Relaxed structures from a DFT study of an adatom of Al on free-standing monolayer 1T-HfS2

They can include metastable forms and reference structures, such as a clean host or a free molecule. Learned potentials proposed many of the starting structures, and made any amorphous part.

A slab (AlHf36S72, charge +2, net moment 1 μB), relaxed in HSE06:
109
Lattice="21.8967 0 0 -10.9484 18.9631 0 0 0 19" pbc="T T F"
S 1.916 1.108 7.42
S 19.977 1.109 7.426
S 10.947 16.749 7.422
S 5.537 1.097 7.602
S 16.361 1.095 7.612
S -0.002 4.199 7.602
S 18.18 4.247 7.611
S 3.717 4.251 7.608
S -1.839 7.374 7.647
S 1.84 7.376 7.65
S 9.126 13.62 7.611
S 12.767 13.619 7.604
S -5.48 13.681 7.637
S -1.822 13.694 7.648
S -7.315 16.864 7.594
S -3.64 16.869 7.636
S 3.644 16.868 7.648
S 7.312 16.865 7.604
S 9.137 1.075 7.683
S 12.763 1.074 7.687
S 7.328 4.234 7.697
S 10.949 4.227 7.723
S 14.57 4.23 7.698
S 5.497 7.377 7.694
S 9.133 7.37 7.727
S 12.763 7.368 7.723
S 16.4 7.373 7.687
S -3.66 10.526 7.662
S 0.002 10.533 7.655
S 3.662 10.529 7.674
S 7.309 10.515 7.695
S 10.946 10.501 7.698
S 14.585 10.513 7.683
S 1.828 13.695 7.656
S 5.481 13.683 7.652
S 0.003 16.869 7.662
Hf -0.002 0 8.484
Hf 3.744 0.048 8.929
Hf 18.154 0.047 8.941
Hf 1.913 3.217 8.933
Hf 19.985 3.219 8.94
Hf 9.118 15.698 8.937
Hf 12.779 15.696 8.93
Hf 0 6.336 9.047
Hf -5.461 15.795 9.034
Hf 10.949 -0.001 9.112
Hf 5.526 3.191 9.105
Hf 16.371 3.19 9.111
Hf -3.664 6.356 9.099
Hf 3.664 6.356 9.102
Hf -5.473 9.482 9.112
Hf -1.821 9.49 9.082
Hf 1.821 9.49 9.088
Hf 5.473 9.482 9.124
Hf -7.275 12.611 9.091
Hf -3.64 12.641 9.075
Hf 0 12.642 9.088
Hf 3.64 12.642 9.089
Hf 7.276 12.613 9.104
Hf 10.948 12.582 9.108
Hf -1.819 15.795 9.074
Hf 1.82 15.796 9.083
Hf 5.461 15.796 9.051
Hf -3.611 18.958 9.09
Hf 3.612 18.959 9.099
Hf 9.139 3.167 9.151
Hf 12.758 3.167 9.152
Hf 7.312 6.331 9.157
Hf 10.949 6.321 9.177
Hf 14.585 6.331 9.152
Hf 9.121 9.465 9.158
Hf 12.775 9.465 9.151
S 0.003 1.966 10.311
S -9.243 17.98 10.307
S 9.248 17.981 10.313
S 3.608 2.081 10.426
S 18.29 2.083 10.435
S 10.951 14.799 10.429
S 7.281 2.092 10.544
S -1.815 5.21 10.463
S 1.814 5.206 10.461
S -3.637 8.426 10.536
S -0.002 8.401 10.508
S 3.634 8.423 10.543
S -5.47 11.604 10.53
S -1.827 11.59 10.517
S 1.823 11.589 10.523
S 5.47 11.604 10.544
S 12.778 11.611 10.546
S -7.342 14.786 10.452
S -3.673 14.763 10.496
S -0.002 14.751 10.517
S 3.671 14.764 10.51
S 7.347 14.789 10.464
S -5.529 17.929 10.451
S -1.836 17.899 10.53
S 1.833 17.9 10.536
S 5.529 17.932 10.464
S 10.948 2.091 10.573
S 14.614 2.094 10.55
S 5.454 5.256 10.551
S 9.117 5.262 10.595
S 12.781 5.263 10.594
S 16.442 5.26 10.55
S 7.287 8.435 10.582
S 10.951 8.437 10.595
S 14.612 8.437 10.574
S 9.123 11.611 10.553
Al -10.939 18.96 11.58

A slab (AlHf36S72, charge +1), relaxed in HSE06:
109
Lattice="21.8967 0 0 -10.9484 18.9631 0 0 0 19" pbc="T T F"
S 1.853 1.077 7.233
S 16.393 1.077 7.237
S 20.071 1.053 7.176
S 0.034 4.226 7.234
S 18.212 4.226 7.235
S 7.304 16.82 7.237
S 10.941 16.819 7.233
S 5.486 1.068 7.298
S 9.124 1.065 7.313
S 12.762 1.068 7.3
S 3.669 4.226 7.299
S 7.302 4.222 7.331
S 10.945 4.222 7.332
S 14.578 4.224 7.301
S -1.824 7.379 7.274
S 1.844 7.377 7.299
S 5.483 7.374 7.332
S 9.123 7.374 7.345
S 12.764 7.373 7.331
S 16.404 7.377 7.298
S -3.655 10.534 7.294
S 0.006 10.535 7.295
S 3.66 10.529 7.314
S 7.304 10.528 7.333
S 10.942 10.528 7.331
S 14.587 10.529 7.311
S -5.477 13.691 7.293
S -1.824 13.696 7.296
S 1.829 13.691 7.297
S 5.481 13.678 7.302
S 9.123 13.672 7.299
S 12.766 13.678 7.297
S -7.295 16.854 7.273
S -3.647 16.861 7.295
S -0.001 16.861 7.297
S 3.645 16.853 7.278
Hf -1.826 3.189 8.563
Hf -10.924 18.947 8.559
Hf 7.273 18.949 8.564
Hf 1.867 3.185 8.68
Hf 16.381 3.185 8.685
Hf -3.652 6.337 8.701
Hf 0.003 6.336 8.701
Hf -5.474 9.487 8.732
Hf -1.825 9.488 8.717
Hf 1.825 9.487 8.734
Hf -7.293 12.639 8.731
Hf -3.647 12.643 8.726
Hf -0.001 12.643 8.729
Hf 3.645 12.639 8.736
Hf -9.111 15.792 8.7
Hf -5.468 15.799 8.717
Hf -1.825 15.8 8.728
Hf 1.819 15.799 8.721
Hf 5.462 15.793 8.705
Hf 9.124 15.751 8.681
Hf -7.285 18.958 8.701
Hf -3.645 18.96 8.733
Hf -0.005 18.96 8.735
Hf 3.633 18.958 8.704
Hf 5.492 3.159 8.757
Hf 9.124 3.162 8.762
Hf 12.756 3.16 8.759
Hf 3.657 6.337 8.759
Hf 7.302 6.323 8.779
Hf 10.945 6.323 8.778
Hf 14.59 6.336 8.757
Hf 5.476 9.48 8.763
Hf 9.124 9.477 8.779
Hf 12.772 9.48 8.76
Hf 7.289 12.627 8.76
Hf 10.959 12.626 8.757
S -0.054 2.074 10.088
S 3.621 2.1 10.146
S 14.626 2.1 10.149
S 18.302 2.075 10.091
S -1.825 5.22 10.093
S 1.804 5.245 10.147
S 16.443 5.247 10.148
S 7.308 14.777 10.149
S 10.94 14.777 10.146
S -9.165 17.933 10.092
S 5.515 17.934 10.097
S 9.125 17.971 10.089
S 7.294 2.096 10.186
S 10.952 2.097 10.187
S 5.464 5.261 10.194
S 9.124 5.261 10.206
S 12.784 5.262 10.194
S -3.643 8.414 10.151
S -0.007 8.413 10.152
S 3.638 8.429 10.188
S 7.294 8.431 10.207
S 10.955 8.431 10.206
S 14.609 8.43 10.185
S -5.472 11.59 10.165
S -1.826 11.583 10.158
S 1.821 11.59 10.168
S 5.468 11.597 10.189
S 9.124 11.6 10.194
S 12.78 11.598 10.185
S -7.308 14.762 10.15
S -3.654 14.751 10.158
S 0.003 14.751 10.16
S 3.658 14.762 10.155
S -5.491 17.91 10.151
S -1.826 17.906 10.167
S 1.84 17.911 10.155
Al 20.081 1.047 11.824

A slab (AlHf36S72, charge +1), relaxed in HSE06:
109
Lattice="21.8967 0 0 -10.9484 18.9631 0 0 0 19" pbc="T T F"
S 1.885 1.089 7.143
S 20.01 1.089 7.143
S 10.947 16.786 7.143
S 5.504 1.072 7.269
S 9.13 1.063 7.312
S 12.767 1.063 7.314
S 16.392 1.073 7.272
S -0.001 4.217 7.254
S 3.68 4.231 7.27
S 7.312 4.221 7.315
S 10.949 4.219 7.33
S 14.585 4.221 7.318
S 18.216 4.231 7.272
S -1.833 7.377 7.293
S 1.832 7.377 7.292
S 5.484 7.375 7.312
S 9.128 7.372 7.328
S 12.769 7.372 7.33
S 16.412 7.375 7.314
S -3.655 10.531 7.305
S 0 10.535 7.301
S 3.654 10.532 7.306
S 7.303 10.526 7.312
S 10.949 10.52 7.315
S 14.593 10.525 7.312
S -5.476 13.687 7.289
S -1.824 13.695 7.299
S 1.825 13.696 7.301
S 5.475 13.688 7.292
S 9.124 13.66 7.27
S 12.771 13.66 7.268
S -7.297 16.855 7.252
S -3.643 16.862 7.289
S 0.001 16.863 7.305
S 3.643 16.862 7.293
S 7.296 16.855 7.255
Hf -0.001 0 8.351
Hf 3.686 0.016 8.641
Hf 18.209 0.016 8.643
Hf 1.857 3.185 8.641
Hf 20.039 3.185 8.643
Hf 9.118 15.761 8.642
Hf 12.778 15.761 8.64
Hf 7.314 -0.001 8.73
Hf 10.948 0 8.746
Hf 14.582 -0.001 8.734
Hf 5.494 3.172 8.733
Hf 16.402 3.172 8.736
Hf -3.657 6.335 8.734
Hf 0 6.33 8.705
Hf 3.656 6.335 8.732
Hf -5.474 9.481 8.746
Hf -1.824 9.485 8.731
Hf 1.824 9.486 8.731
Hf 5.474 9.481 8.745
Hf -7.29 12.629 8.73
Hf -3.645 12.641 8.729
Hf 0 12.642 8.734
Hf 3.645 12.641 8.731
Hf 7.29 12.629 8.732
Hf 10.948 12.618 8.733
Hf -5.467 15.798 8.701
Hf -1.822 15.8 8.729
Hf 1.822 15.8 8.731
Hf 5.466 15.798 8.706
Hf 9.13 3.163 8.759
Hf 12.767 3.164 8.762
Hf 7.305 6.325 8.758
Hf 10.948 6.321 8.77
Hf 14.592 6.325 8.761
Hf 9.123 9.474 8.759
Hf 12.774 9.475 8.759
S 0 2.007 10.025
S -9.21 17.959 10.024
S 9.21 17.959 10.025
S 3.619 2.089 10.108
S 18.278 2.089 10.11
S -1.816 5.23 10.127
S 1.817 5.23 10.127
S -7.327 14.775 10.124
S 7.327 14.775 10.127
S 10.949 14.784 10.108
S -5.511 17.92 10.124
S 5.511 17.921 10.128
S 7.286 2.1 10.173
S 10.947 2.101 10.19
S 14.61 2.101 10.176
S 5.463 5.26 10.173
S 9.119 5.265 10.196
S 12.776 5.266 10.198
S 16.434 5.26 10.176
S -3.643 8.423 10.172
S 0 8.412 10.157
S 3.643 8.423 10.171
S 7.294 8.431 10.188
S 10.948 8.433 10.196
S 14.603 8.432 10.19
S -5.476 11.598 10.17
S -1.827 11.588 10.165
S 1.825 11.588 10.167
S 5.476 11.596 10.171
S 9.124 11.602 10.173
S 12.773 11.603 10.173
S -3.664 14.757 10.154
S -0.001 14.751 10.166
S 3.663 14.757 10.157
S -1.833 17.906 10.17
S 1.832 17.907 10.172
Al 0.001 0 11.857

A slab (AlHf36S72, net moment 1 μB), relaxed in HSE06:
109
Lattice="21.8967 0 0 -10.9484 18.9631 0 0 0 19" pbc="T T F"
S 1.85 1.078 7.244
S 16.398 1.076 7.24
S 20.066 1.06 7.201
S 18.217 4.226 7.242
S 10.942 16.823 7.246
S 5.483 1.07 7.313
S 9.123 1.066 7.319
S 12.763 1.069 7.311
S 0.029 4.231 7.256
S 3.665 4.226 7.309
S 7.3 4.224 7.342
S 10.946 4.222 7.336
S 14.58 4.226 7.312
S -1.825 7.379 7.287
S 1.842 7.378 7.316
S 5.481 7.374 7.341
S 12.766 7.374 7.336
S 16.406 7.377 7.312
S -3.655 10.535 7.31
S 0.004 10.535 7.31
S 3.658 10.53 7.328
S 7.304 10.531 7.342
S 10.941 10.53 7.342
S 14.588 10.53 7.321
S -5.478 13.693 7.306
S -1.825 13.697 7.311
S 1.827 13.693 7.309
S 5.48 13.68 7.315
S 9.122 13.678 7.307
S 12.765 13.681 7.313
S 7.3 16.823 7.255
S -7.297 16.856 7.291
S -3.649 16.862 7.306
S -0.002 16.862 7.31
S 3.646 16.856 7.287
S 9.123 7.376 7.355
Hf -1.826 3.187 8.594
Hf -10.927 18.951 8.586
Hf 7.276 18.952 8.592
Hf 3.657 -0.002 8.721
Hf 7.301 0 8.748
Hf 10.946 0.001 8.747
Hf 14.591 0.003 8.718
Hf 1.864 3.182 8.698
Hf 16.388 3.18 8.697
Hf -3.655 6.327 8.719
Hf 0.001 6.331 8.72
Hf -5.475 9.484 8.747
Hf -1.828 9.482 8.735
Hf 1.823 9.486 8.749
Hf -7.296 12.642 8.747
Hf -3.651 12.644 8.744
Hf -0.003 12.645 8.744
Hf 3.645 12.643 8.749
Hf -9.116 15.798 8.72
Hf -5.472 15.803 8.735
Hf -1.826 15.805 8.744
Hf 1.822 15.807 8.735
Hf 5.465 15.798 8.72
Hf 9.125 15.759 8.697
Hf 5.489 3.158 8.77
Hf 9.126 3.161 8.771
Hf 12.763 3.159 8.766
Hf 3.655 6.332 8.772
Hf 7.304 6.32 8.788
Hf 10.949 6.32 8.786
Hf 14.595 6.331 8.766
Hf 5.477 9.48 8.774
Hf 9.127 9.478 8.787
Hf 12.774 9.479 8.771
Hf 7.292 12.632 8.771
Hf 10.958 12.631 8.77
S -0.054 2.074 10.122
S 18.3 2.076 10.116
S -1.824 5.224 10.117
S -9.161 17.931 10.114
S 5.513 17.931 10.116
S 9.126 17.974 10.123
S 3.624 2.101 10.164
S 7.295 2.098 10.203
S 10.954 2.097 10.198
S 14.626 2.102 10.169
S 1.807 5.245 10.171
S 16.441 5.246 10.171
S 5.466 5.261 10.207
S 9.126 5.261 10.221
S 12.785 5.261 10.204
S -3.644 8.414 10.171
S -0.006 8.415 10.169
S 3.64 8.429 10.202
S 7.295 8.431 10.217
S 10.956 8.431 10.219
S 14.61 8.429 10.197
S -5.471 11.59 10.18
S -1.825 11.585 10.176
S 1.823 11.591 10.182
S 5.469 11.598 10.203
S 9.125 11.6 10.206
S 12.78 11.597 10.203
S -7.308 14.762 10.172
S -3.653 14.752 10.173
S 0.004 14.753 10.176
S 3.658 14.762 10.169
S 7.31 14.777 10.168
S 10.941 14.775 10.163
S -5.49 17.912 10.174
S -1.824 17.907 10.18
S 1.841 17.913 10.172
Al 20.086 1.048 11.799

A slab (AlHf36S72, net moment 1 μB), relaxed in HSE06:
109
Lattice="21.8967 0 0 -10.9484 18.9631 0 0 0 19" pbc="T T F"
S 1.89 1.097 7.175
S 20.009 1.091 7.162
S 10.944 16.783 7.167
S 5.502 1.073 7.285
S 9.131 1.064 7.343
S 12.77 1.062 7.342
S 16.395 1.075 7.309
S 0.002 4.221 7.289
S 3.677 4.232 7.295
S 7.313 4.223 7.346
S 14.588 4.222 7.35
S 18.217 4.231 7.301
S -1.832 7.378 7.325
S 1.834 7.378 7.321
S 5.485 7.377 7.346
S 16.414 7.374 7.34
S -3.653 10.533 7.336
S 0.002 10.537 7.334
S 3.656 10.534 7.343
S 7.303 10.528 7.345
S 10.949 10.521 7.347
S 14.593 10.526 7.339
S -5.474 13.688 7.319
S -1.822 13.697 7.329
S 1.827 13.698 7.339
S 5.477 13.692 7.328
S 9.125 13.663 7.306
S 12.771 13.662 7.289
S -7.291 16.856 7.283
S -3.641 16.864 7.317
S 0.003 16.864 7.34
S 3.647 16.863 7.329
S 7.297 16.856 7.295
S 10.949 4.219 7.357
S 9.127 7.373 7.356
S 12.77 7.372 7.36
Hf 0.002 0 8.38
Hf 3.683 0.019 8.675
Hf 18.218 0.019 8.682
Hf 1.857 3.179 8.682
Hf 20.044 3.178 8.675
Hf 0.001 6.323 8.739
Hf -5.47 15.804 8.732
Hf 9.124 15.767 8.683
Hf 12.776 15.768 8.668
Hf 7.307 0.004 8.761
Hf 10.947 0.003 8.78
Hf 14.586 0.001 8.772
Hf 5.488 3.166 8.76
Hf 9.124 3.161 8.788
Hf 12.767 3.162 8.792
Hf 16.407 3.17 8.771
Hf -3.652 6.33 8.765
Hf 3.657 6.326 8.766
Hf 7.3 6.32 8.79
Hf 10.946 6.318 8.799
Hf 14.592 6.322 8.79
Hf -5.474 9.481 8.774
Hf -1.822 9.485 8.763
Hf 1.826 9.481 8.767
Hf 5.475 9.48 8.781
Hf 9.122 9.475 8.792
Hf 12.772 9.475 8.787
Hf -7.292 12.635 8.759
Hf -3.646 12.645 8.76
Hf 0.001 12.645 8.77
Hf 3.649 12.644 8.771
Hf 7.292 12.632 8.771
Hf 10.95 12.623 8.765
Hf -1.825 15.807 8.763
Hf 1.823 15.805 8.771
Hf 5.47 15.804 8.751
S -0.001 2.001 10.063
S 3.619 2.087 10.144
S 18.278 2.091 10.149
S 10.952 14.784 10.143
S -9.216 17.961 10.062
S 9.214 17.962 10.061
S 7.285 2.101 10.21
S 10.946 2.101 10.222
S 14.61 2.102 10.215
S -1.817 5.227 10.168
S 1.815 5.231 10.164
S 5.462 5.257 10.214
S 9.119 5.264 10.227
S 12.777 5.266 10.233
S 16.434 5.261 10.208
S -3.644 8.423 10.203
S -0.002 8.412 10.191
S 3.644 8.421 10.209
S 7.294 8.43 10.222
S 10.949 8.433 10.229
S 14.603 8.432 10.218
S -5.477 11.598 10.202
S -1.828 11.588 10.198
S 1.825 11.588 10.206
S 5.476 11.596 10.209
S 9.127 11.602 10.213
S 12.774 11.602 10.203
S -7.328 14.776 10.157
S -3.665 14.757 10.186
S -0.002 14.752 10.203
S 3.662 14.758 10.197
S 7.33 14.776 10.171
S -5.511 17.918 10.157
S -1.835 17.908 10.209
S 1.831 17.907 10.209
S 5.514 17.924 10.175
Al 0.021 -0.002 11.838

A slab (AlHf36S72, charge -1, net moment 2 μB), relaxed in r2SCAN+rVV10:
109
Lattice="21.7999 0 0 -10.8999 18.8793 0 0 0 19" pbc="T T F"
S 1.885 1.087 7.207
S 19.922 1.085 7.2
S 10.901 16.706 7.205
S 5.481 1.066 7.336
S 16.324 1.065 7.333
S 0.003 4.204 7.33
S 3.666 4.211 7.337
S 18.14 4.211 7.333
S 9.087 13.601 7.336
S 12.719 13.601 7.335
S -7.255 16.776 7.334
S 7.262 16.776 7.328
S 9.091 1.056 7.387
S 12.713 1.055 7.382
S 7.282 4.201 7.392
S 10.902 4.198 7.397
S 14.524 4.202 7.388
S -1.822 7.346 7.366
S 1.827 7.345 7.366
S 5.462 7.341 7.386
S 9.089 7.339 7.397
S 12.716 7.34 7.397
S 16.344 7.343 7.382
S -3.635 10.486 7.389
S 0.002 10.488 7.382
S 3.64 10.485 7.387
S 7.273 10.479 7.384
S 10.903 10.474 7.39
S 14.532 10.48 7.386
S -5.448 13.626 7.369
S -1.814 13.634 7.383
S 1.818 13.634 7.382
S 5.453 13.625 7.364
S -3.623 16.786 7.369
S 0.002 16.786 7.388
S 3.628 16.785 7.364
Hf 0.003 -0.001 8.418
Hf 3.667 0.017 8.724
Hf 18.141 0.017 8.72
Hf 1.851 3.162 8.723
Hf 19.956 3.161 8.72
Hf 9.088 15.697 8.722
Hf 12.719 15.696 8.724
Hf 7.278 0 8.818
Hf 10.904 0.001 8.829
Hf 14.53 0.001 8.812
Hf 9.09 3.147 8.837
Hf 12.719 3.147 8.834
Hf 5.467 3.152 8.815
Hf 16.343 3.152 8.809
Hf -3.635 6.296 8.812
Hf 0.001 6.292 8.788
Hf 3.641 6.298 8.815
Hf 7.274 6.293 8.837
Hf 10.905 6.291 8.845
Hf 14.535 6.292 8.834
Hf -5.449 9.437 8.829
Hf -1.815 9.437 8.82
Hf 1.819 9.437 8.818
Hf 5.455 9.438 8.827
Hf 9.088 9.435 8.836
Hf 12.72 9.435 8.836
Hf -7.261 12.578 8.817
Hf -3.632 12.586 8.822
Hf 0.002 12.586 8.825
Hf 3.637 12.587 8.817
Hf 7.268 12.579 8.813
Hf 10.905 12.571 8.812
Hf -5.446 15.731 8.792
Hf -1.815 15.733 8.821
Hf 1.821 15.733 8.818
Hf 5.453 15.733 8.786
S 0.003 1.99 10.115
S -9.173 17.883 10.118
S 9.178 17.883 10.114
S 3.606 2.079 10.196
S 18.201 2.079 10.193
S -1.803 5.2 10.219
S 1.81 5.201 10.219
S 0.004 8.371 10.246
S -7.295 14.712 10.221
S -3.644 14.691 10.25
S 3.653 14.692 10.245
S 7.302 14.712 10.218
S 10.903 14.718 10.195
S -5.487 17.842 10.221
S 5.495 17.842 10.218
S 7.258 2.092 10.267
S 10.905 2.092 10.273
S 14.551 2.091 10.262
S 5.443 5.234 10.266
S 9.084 5.241 10.282
S 12.726 5.24 10.283
S 16.365 5.233 10.262
S -3.624 8.381 10.264
S 3.633 8.382 10.263
S 7.266 8.392 10.272
S 10.904 8.394 10.282
S 14.541 8.391 10.272
S -5.45 11.543 10.267
S -1.815 11.534 10.263
S 1.824 11.534 10.261
S 5.458 11.544 10.261
S 12.718 11.55 10.265
S 9.089 11.55 10.264
S 0.005 14.686 10.262
S -1.821 17.829 10.267
S 1.83 17.829 10.262
Al 0.004 0 11.8

A slab (AlHf36S72, charge -1), relaxed in r2SCAN+rVV10:
109
Lattice="21.7999 0 0 -10.8999 18.8793 0 0 0 19" pbc="T T F"
S 1.886 1.088 7.214
S 19.927 1.085 7.199
S 10.904 16.705 7.214
S 5.48 1.065 7.34
S 16.326 1.066 7.333
S 0.007 4.204 7.331
S 3.665 4.211 7.34
S 18.143 4.214 7.334
S 9.09 13.602 7.344
S 12.721 13.603 7.343
S -7.253 16.776 7.343
S 7.267 16.776 7.333
S 9.09 1.055 7.387
S 12.713 1.055 7.378
S 7.28 4.201 7.389
S 10.902 4.199 7.393
S 14.526 4.204 7.384
S -1.82 7.349 7.367
S 1.828 7.347 7.365
S 5.462 7.343 7.383
S 9.09 7.341 7.392
S 12.718 7.344 7.395
S 16.345 7.347 7.381
S -3.634 10.49 7.392
S 0.003 10.492 7.383
S 3.641 10.488 7.386
S 7.275 10.482 7.384
S 10.905 10.478 7.393
S 14.534 10.484 7.391
S -5.446 13.629 7.379
S -1.814 13.637 7.385
S 1.819 13.636 7.383
S 5.455 13.628 7.366
S -3.624 16.786 7.376
S 0.001 16.786 7.39
S 3.629 16.785 7.366
Hf 0.004 -0.001 8.42
Hf 3.67 0.018 8.732
Hf 18.138 0.018 8.721
Hf 1.853 3.166 8.729
Hf 19.956 3.164 8.718
Hf 9.086 15.696 8.731
Hf 12.721 15.695 8.733
Hf 7.279 0.002 8.822
Hf 10.903 0.003 8.829
Hf 14.528 0.001 8.81
Hf 9.09 3.148 8.834
Hf 12.717 3.148 8.83
Hf 5.467 3.154 8.817
Hf 16.341 3.154 8.807
Hf -3.633 6.301 8.812
Hf 0.003 6.294 8.788
Hf 3.643 6.301 8.814
Hf 7.274 6.294 8.832
Hf 10.904 6.291 8.84
Hf 14.533 6.294 8.831
Hf -5.447 9.439 8.831
Hf -1.812 9.44 8.821
Hf 1.82 9.439 8.818
Hf 5.455 9.439 8.825
Hf 9.087 9.435 8.835
Hf 12.72 9.435 8.838
Hf -7.258 12.578 8.825
Hf -3.629 12.588 8.827
Hf 0.004 12.588 8.828
Hf 3.638 12.588 8.818
Hf 7.266 12.577 8.817
Hf 10.904 12.57 8.82
Hf -5.444 15.733 8.802
Hf -1.813 15.735 8.826
Hf 1.821 15.734 8.82
Hf 5.452 15.733 8.79
S 0.002 1.993 10.114
S -9.174 17.885 10.123
S 9.176 17.885 10.115
S 3.606 2.083 10.202
S 18.2 2.082 10.192
S -1.805 5.201 10.22
S 1.811 5.204 10.221
S 0.005 8.372 10.247
S -7.294 14.712 10.23
S 3.653 14.693 10.248
S 7.3 14.712 10.223
S 10.902 14.718 10.204
S -5.485 17.845 10.229
S 5.495 17.845 10.221
S 7.26 2.096 10.268
S 10.905 2.095 10.271
S 14.551 2.093 10.258
S 5.444 5.237 10.267
S 9.084 5.242 10.278
S 12.725 5.241 10.28
S 16.364 5.234 10.258
S -3.624 8.381 10.264
S 3.634 8.384 10.262
S 7.266 8.392 10.269
S 10.903 8.393 10.28
S 14.54 8.39 10.273
S -5.45 11.542 10.274
S -1.813 11.534 10.266
S 1.826 11.535 10.264
S 5.457 11.543 10.263
S 9.087 11.548 10.269
S 12.717 11.547 10.27
S -3.642 14.692 10.257
S 0.007 14.687 10.265
S -1.819 17.832 10.272
S 1.831 17.831 10.262
Al 0.003 0.008 11.801

A slab (AlHf36S72, charge -1), relaxed in r2SCAN+rVV10:
109
Lattice="21.7999 0 0 -10.8999 18.8793 0 0 0 19" pbc="T T F"
S 1.846 1.071 7.286
S 16.324 1.068 7.281
S 19.979 1.054 7.25
S 0.03 4.217 7.297
S 18.138 4.211 7.286
S -1.814 7.35 7.335
S 7.264 16.744 7.3
S 10.897 16.745 7.293
S -7.262 16.78 7.342
S 3.628 16.778 7.338
S 5.462 1.065 7.367
S 9.084 1.062 7.372
S 12.706 1.064 7.365
S 3.651 4.209 7.361
S 7.269 4.208 7.4
S 10.898 4.204 7.393
S 14.516 4.204 7.361
S 1.837 7.348 7.375
S 5.458 7.341 7.4
S 9.082 7.343 7.419
S 12.706 7.34 7.387
S 16.332 7.347 7.362
S -3.637 10.49 7.366
S 0.008 10.488 7.37
S 3.643 10.482 7.389
S 7.273 10.48 7.402
S 10.891 10.481 7.4
S 14.523 10.484 7.374
S -5.453 13.631 7.359
S -1.816 13.635 7.372
S 1.82 13.629 7.365
S 5.455 13.614 7.372
S 9.082 13.615 7.356
S 12.709 13.617 7.368
S -3.63 16.786 7.361
S -0.002 16.785 7.365
Hf -1.814 3.176 8.64
Hf -10.876 18.865 8.637
Hf 7.242 18.864 8.639
Hf 3.64 -0.001 8.776
Hf 7.269 -0.001 8.807
Hf 10.9 0 8.806
Hf 14.528 0 8.774
Hf 5.463 3.143 8.828
Hf 9.086 3.146 8.834
Hf 12.708 3.143 8.826
Hf 1.855 3.165 8.751
Hf 16.319 3.164 8.75
Hf -3.636 6.298 8.769
Hf 0.003 6.301 8.778
Hf 3.638 6.302 8.837
Hf 14.532 6.3 8.82
Hf -5.451 9.441 8.804
Hf -1.819 9.438 8.798
Hf 1.817 9.442 8.818
Hf 5.453 9.438 8.843
Hf 12.717 9.437 8.832
Hf -7.266 12.586 8.809
Hf -3.635 12.588 8.807
Hf -0.001 12.587 8.81
Hf 3.632 12.585 8.815
Hf 7.261 12.577 8.833
Hf 10.908 12.576 8.83
Hf -9.078 15.729 8.775
Hf -5.449 15.734 8.795
Hf -1.817 15.735 8.807
Hf 1.817 15.735 8.796
Hf 5.443 15.726 8.775
Hf 9.084 15.689 8.755
Hf 7.271 6.291 8.856
Hf 10.901 6.291 8.85
Hf 9.087 9.435 8.854
S -0.056 2.062 10.179
S 3.606 2.09 10.226
S 14.566 2.09 10.23
S 18.223 2.064 10.176
S -1.816 5.196 10.173
S 1.795 5.216 10.237
S 16.372 5.219 10.231
S -3.629 8.371 10.234
S -0.007 8.373 10.238
S -5.447 11.536 10.244
S -1.818 11.531 10.249
S -7.277 14.698 10.236
S -3.637 14.686 10.241
S 0.005 14.687 10.245
S 3.646 14.698 10.236
S 7.278 14.714 10.232
S 10.893 14.712 10.227
S -5.467 17.832 10.24
S -1.814 17.826 10.244
S 1.836 17.834 10.239
S -9.123 17.852 10.173
S 5.492 17.851 10.175
S 9.085 17.898 10.186
S 7.261 2.085 10.268
S 10.909 2.085 10.264
S 5.44 5.232 10.274
S 9.087 5.234 10.294
S 12.734 5.235 10.267
S 3.622 8.388 10.276
S 7.264 8.392 10.292
S 10.91 8.392 10.29
S 14.549 8.387 10.259
S 1.815 11.538 10.253
S 5.447 11.548 10.278
S 9.086 11.55 10.274
S 12.724 11.546 10.272
Al 19.976 1.047 11.75
